Relaxed surfaces of Mn22GaB6 (Imm2)

Miller indices refer to the conventional cell with roughly a = 7.7 Å, b = 10.9 Å, c = 7.7 Å. A slab's termination, or an adsorbate's site, needn't be the most stable one. Unless it was free, the lattice is the bulk crystal's, which may come from another functional.

A (011) slab (12 B, 2 Ga and 44 Mn atoms, net moment 32.9 μB), relaxed in r2SCAN with the first 22 atoms held:
58
Lattice="7.7099 0 0 3.7994 6.7547 0 0 0 25.465" pbc="T T F"
Mn 3.818 2.229 10.486
Mn 7.697 4.504 11.188
B 5.513 1.342 11.31
B 2.113 1.219 11.354
B 3.846 4.122 11.378
Mn 5.145 5.9 11.686
Mn 7.668 1.515 11.754
Ga 10.153 5.942 11.801
Mn 3.857 0.143 11.993
Mn 2.017 3.28 12
Mn 5.663 3.297 12.011
Mn 1.979 1.137 13.486
Mn 5.626 1.167 13.454
Mn 3.804 4.314 13.477
Mn 7.664 2.925 13.744
Mn 6.325 5.232 13.751
Mn 8.905 5.229 13.812
B 3.835 0.261 14.096
B 2.101 3.2 14.137
B 5.516 3.19 14.166
Mn 11.458 6.682 14.296
Mn 3.816 2.201 15.004
Mn 9.42 3.573 6.964
Mn 7.66 6.526 7.012
Mn 5.933 3.529 7.125
Mn 3.802 5.188 7.269
Mn 1.327 0.852 7.421
Mn 6.273 0.861 7.362
B 7.709 2.547 7.798
B 5.893 5.572 7.87
B 9.424 5.566 7.918
Mn 3.779 2.238 7.988
Mn 7.697 4.539 8.724
Mn 3.805 6.717 9.512
Mn 2.629 0.019 9.596
Mn 5.06 0.006 9.64
Mn 6.388 2.303 9.57
Mn 8.985 2.304 9.588
Mn 2.593 4.415 9.566
Mn 5.161 4.406 9.565
Mn 1.293 2.081 15.888
Mn 6.419 2.095 15.853
Mn 2.557 4.419 15.925
Mn 4.994 4.44 15.888
Mn 6.335 6.732 15.853
Mn 8.925 6.752 15.923
Mn 7.637 4.396 15.989
Mn 3.76 6.644 16.726
Mn 3.833 2.185 17.535
B 5.519 5.697 17.545
B 7.667 1.905 17.609
B 9.71 5.634 17.667
Mn 9.003 3.564 18.099
Mn 7.581 5.966 18.179
Ga 6.245 3.586 18.254
Mn 1.659 0.875 18.381
Mn 5.976 0.922 18.406
Mn 3.831 4.7 18.433

A (110) slab (12 B, 2 Ga and 44 Mn atoms, net moment 22 μB), relaxed in r2SCAN with the first 23 atoms held:
58
Lattice="7.7099 0 0 3.8681 6.7306 0 0 0 26.0173" pbc="T T F"
B 5.969 3.574 10.75
B 7.714 6.481 10.659
B 9.384 3.542 10.75
Mn 7.697 0.061 10.952
Mn 7.672 4.579 11.567
Mn 5.145 0.077 12.435
Mn 3.793 2.301 12.491
Mn 6.429 2.349 12.518
Mn 8.867 2.328 12.525
Mn 5.063 4.581 12.541
Mn 10.193 4.64 12.523
Ga 6.311 6.715 12.514
Mn 7.657 0.135 13.477
Mn 7.616 4.63 14.071
B 5.912 1.107 14.265
B 3.793 4.933 14.316
B 1.602 1.191 14.364
Mn 3.758 0.834 14.681
Mn 5.088 3.143 14.683
Mn 2.496 3.176 14.662
Mn 7.617 2.271 14.911
Mn 5.583 5.849 14.943
Mn 9.646 5.809 14.926
Mn 7.668 4.54 7.006
Mn 3.827 2.324 7.956
B 7.644 2.643 7.984
B 6.021 5.468 7.996
B 9.366 5.525 7.977
Mn 6.339 0.867 8.068
Mn 3.844 5.22 8.146
Mn 1.308 0.845 8.184
Mn 5.853 3.48 8.622
Mn 9.454 3.499 8.585
Mn 7.672 6.637 8.55
Mn 7.678 2.416 10.107
Mn 5.866 5.61 10.092
Mn 9.559 5.617 10.087
Mn 2.568 1.543 10.301
Mn 5.196 1.515 10.289
Mn 3.813 3.87 10.353
Mn 5.815 1.218 16.4
Mn 1.744 1.204 16.46
Mn 3.773 4.764 16.455
Mn 6.406 3.901 16.621
Mn 8.968 3.871 16.668
Mn 7.612 6.185 16.745
B 7.612 2.081 16.985
B 5.44 5.873 17.044
B 9.832 5.96 17.012
Mn 3.8 2.399 17.342
Mn 7.605 0.192 17.99
Mn 5.013 0.155 18.838
Ga 6.272 2.344 18.825
Mn 8.883 2.47 18.771
Mn 5.042 4.673 18.841
Mn 2.365 0.296 18.895
Mn 10.283 4.7 18.879
Mn 7.568 4.654 19.121

A (100) slab (18 B, 3 Ga and 66 Mn atoms, net moment 42.6 μB), relaxed in r2SCAN with the first 29 atoms held:
87
Lattice="7.763 0 0 0 10.8548 0 0 0 24.7577" pbc="T T F"
Mn 3.878 5.427 11.042
Mn 1.999 1.311 11.063
Mn 5.683 1.305 11.077
B 3.857 2.418 11.062
Mn 7.716 2.756 11.067
Mn 1.268 5.427 11.103
Ga 6.559 5.427 11.07
Mn 7.716 8.099 11.067
B 3.857 8.437 11.062
Mn 1.999 9.544 11.063
Mn 5.683 9.55 11.077
Mn 7.703 0 12.249
Mn 2.503 3.578 12.411
Mn 5.168 3.581 12.411
Mn 2.503 7.277 12.411
Mn 5.168 7.274 12.411
B 2.142 0 12.688
B 5.532 0 12.8
Mn 3.812 1.269 12.893
Mn 3.812 9.586 12.893
Mn 7.672 4.171 13.159
Mn 7.672 6.683 13.159
B 1.596 5.427 13.289
B 5.932 5.427 13.349
Mn 1.211 1.818 13.567
Mn 6.365 1.851 13.646
Mn 1.211 9.037 13.567
Mn 6.365 9.004 13.646
Mn 3.766 5.427 13.715
Mn 0.074 0 6.943
Mn 6.006 4.001 6.994
Mn 6.006 6.854 6.994
Mn 1.74 4 7.118
Mn 1.74 6.855 7.118
Ga 2.673 0 7.19
Mn 5.163 0 7.234
B 7.754 2.871 7.336
B 7.754 7.984 7.336
Mn 3.856 2.562 7.357
Mn 3.856 8.293 7.357
Mn 3.846 5.427 8.022
Mn 1.27 1.76 8.46
Mn 6.409 1.762 8.486
Mn 1.27 9.094 8.46
Mn 6.409 9.093 8.486
B 6.062 5.427 8.68
B 1.683 5.427 8.861
Mn 7.726 4.165 9.041
Mn 7.726 6.69 9.041
Mn 3.806 1.236 9.298
Mn 3.806 9.618 9.298
B 2.07 0 9.443
B 5.521 0 9.434
Mn 5.114 3.616 9.61
Mn 5.114 7.239 9.61
Mn 2.512 3.577 9.7
Mn 2.512 7.278 9.7
Mn 7.699 0 9.793
Ga 2.653 0 14.94
Mn 5.126 0 14.963
Mn 7.716 0 14.975
Mn 3.794 2.672 14.974
B 7.719 2.981 14.96
Mn 1.751 4.113 14.954
Mn 5.848 4.12 14.972
Mn 1.751 6.741 14.954
Mn 5.848 6.735 14.972
B 7.719 7.873 14.96
Mn 3.794 8.183 14.974
Mn 3.801 5.427 16.132
Mn 1.3 1.846 16.332
Mn 1.3 9.009 16.332
Mn 6.319 1.89 16.351
Mn 6.319 8.965 16.351
B 1.604 5.427 16.609
B 6.047 5.427 16.647
Mn 7.697 4.094 16.862
Mn 7.697 6.761 16.862
B 5.434 0 17.074
B 2.043 0 17.172
Mn 3.785 1.317 17.292
Mn 3.785 9.538 17.292
Mn 2.468 3.71 17.644
Mn 5.063 3.769 17.587
Mn 2.468 7.144 17.644
Mn 5.063 7.086 17.587
Mn 7.579 0 17.675

A (101) slab (12 B, 2 Ga and 44 Mn atoms, net moment 23.8 μB), relaxed in r2SCAN with the first 20 atoms held:
58
Lattice="7.7499 0 0 0.1482 7.7485 0 0 0 24.9187" pbc="T T F"
Mn 1.845 0.032 11.156
Mn 5.932 0.044 11.188
Mn 0.068 1.844 11.156
Mn 0.157 5.93 11.188
Mn 5.343 5.242 11.706
Ga 2.597 2.548 11.801
Mn 5.27 2.583 11.771
Mn 2.683 5.22 11.771
B 0.039 0.038 12.303
Mn 3.881 0.066 12.616
Mn 0.14 3.879 12.616
B 4.062 3.985 12.974
Mn 6.561 6.437 13.444
Mn 6.497 1.364 13.49
Mn 1.488 6.47 13.49
Mn 1.363 1.337 13.568
Mn 3.966 2.131 14.067
Mn 2.206 3.924 14.067
Mn 5.84 3.894 14.055
Mn 4.005 5.765 14.055
Mn 7.748 3.972 7.289
Mn 4.119 7.671 7.289
B 0.067 0.066 7.755
Mn 2.46 2.413 7.806
Mn 5.349 2.557 7.863
Mn 2.659 5.299 7.863
Mn 5.357 5.256 7.965
Mn 5.991 0.061 8.607
Mn 7.779 1.89 8.577
Mn 0.175 5.989 8.607
Mn 2.038 7.741 8.577
Mn 3.877 1.292 9.747
Mn 1.366 3.852 9.747
B 1.678 1.646 9.842
Mn 3.954 3.879 9.766
B 6.064 1.771 9.889
Mn 6.613 3.91 9.898
B 1.887 6.029 9.889
B 6.221 6.103 9.869
Mn 4.036 6.537 9.898
Mn 5.164 0.005 15.214
Mn 0.104 5.163 15.214
B 2.288 2.245 15.343
B 5.69 5.582 15.329
Mn 0.02 0.02 15.432
Mn 2.711 0.054 15.366
B 5.703 2.144 15.386
Mn 0.106 2.71 15.366
B 2.252 5.661 15.386
Mn 4.001 2.061 16.627
Mn 2.138 3.961 16.627
Mn 5.916 3.927 16.719
Mn 4.04 5.84 16.719
Mn 1.468 1.44 17.23
Mn 6.446 1.228 17.303
Mn 1.351 6.421 17.303
Ga 6.494 6.371 17.277
B 3.982 3.907 17.496

A (121) slab (18 B, 3 Ga and 66 Mn atoms, net moment 41.3 μB), relaxed in r2SCAN with the first 29 atoms held:
87
Lattice="7.7099 0 0 -0.0425 11.0643 0 0 0 24.6463" pbc="T T F"
Mn 3.754 5.578 10.995
Mn 1.234 9.196 11.002
Mn 1.219 1.933 11.09
Mn 6.338 1.947 11.054
Ga 6.243 9.165 11.121
B 1.606 5.555 11.492
B 5.9 5.58 11.474
Mn 7.615 4.265 11.616
Mn 7.603 6.872 11.568
Mn 3.749 1.348 11.776
Mn 3.746 9.84 11.824
B 2.044 0.024 11.913
B 5.444 0.15 11.946
Mn 5.097 3.649 12.277
Mn 2.517 3.669 12.275
Mn 2.414 7.469 12.317
Mn 7.599 0.038 12.411
Mn 4.994 7.432 12.365
Mn 1.948 1.347 13.62
Mn 5.594 1.356 13.638
B 3.778 2.394 13.589
Mn 3.724 5.534 13.63
Mn 1.089 5.575 13.642
Mn 6.36 5.588 13.624
Mn 7.548 8.348 13.591
B 3.724 8.737 13.618
Mn 1.868 9.804 13.617
Mn 5.515 9.847 13.608
Mn 7.628 2.816 13.651
Mn 7.63 0.046 6.981
Mn 5.091 3.827 7.105
Mn 2.454 7.34 7.109
Mn 5.051 7.379 7.233
Ga 2.518 3.717 7.334
Mn 3.721 1.337 7.517
Mn 3.82 9.777 7.641
B 1.965 11.054 7.74
B 5.575 0.041 7.794
Mn 7.677 4.227 7.871
Mn 7.601 6.867 7.866
B 5.964 5.511 8.124
B 1.618 5.594 8.098
Mn 6.263 1.975 8.414
Mn 1.279 9.162 8.355
Mn 6.376 9.201 8.425
Mn 1.191 1.893 8.506
Mn 3.789 5.585 8.591
Mn 7.633 0.008 9.693
B 7.648 7.935 9.728
Mn 2.566 0.022 9.786
Mn 4.959 0.035 9.814
Mn 3.735 2.79 9.76
B 7.64 3.186 9.764
Mn 5.788 4.239 9.79
Mn 1.693 4.306 9.784
Mn 5.835 6.841 9.767
Mn 1.765 6.866 9.777
Mn 3.815 8.33 9.785
Mn 7.609 0.029 14.887
Mn 5.071 3.667 14.912
Mn 2.413 7.517 14.941
Mn 5.031 7.475 14.932
Ga 2.342 3.624 14.981
B 2.055 0.047 15.272
B 5.419 0.05 15.282
Mn 3.724 1.347 15.418
Mn 3.713 9.836 15.447
Mn 7.609 4.365 15.65
Mn 7.574 6.943 15.582
B 5.794 5.584 15.798
B 1.583 5.704 15.869
Mn 6.282 9.241 16.036
Mn 1.245 9.271 16.136
Mn 6.248 1.877 16.282
Mn 1.154 1.809 16.376
Mn 3.706 5.638 16.498
Mn 3.757 2.813 17.321
B 7.606 3.102 17.331
B 7.578 8.31 17.315
Mn 3.717 8.358 17.304
Mn 2.537 0.038 17.484
Mn 4.993 0.049 17.456
Mn 5.849 4.266 17.548
Mn 1.614 4.227 17.622
Mn 1.548 7.033 17.589
Mn 5.904 7.035 17.586
Mn 7.536 10.788 17.664
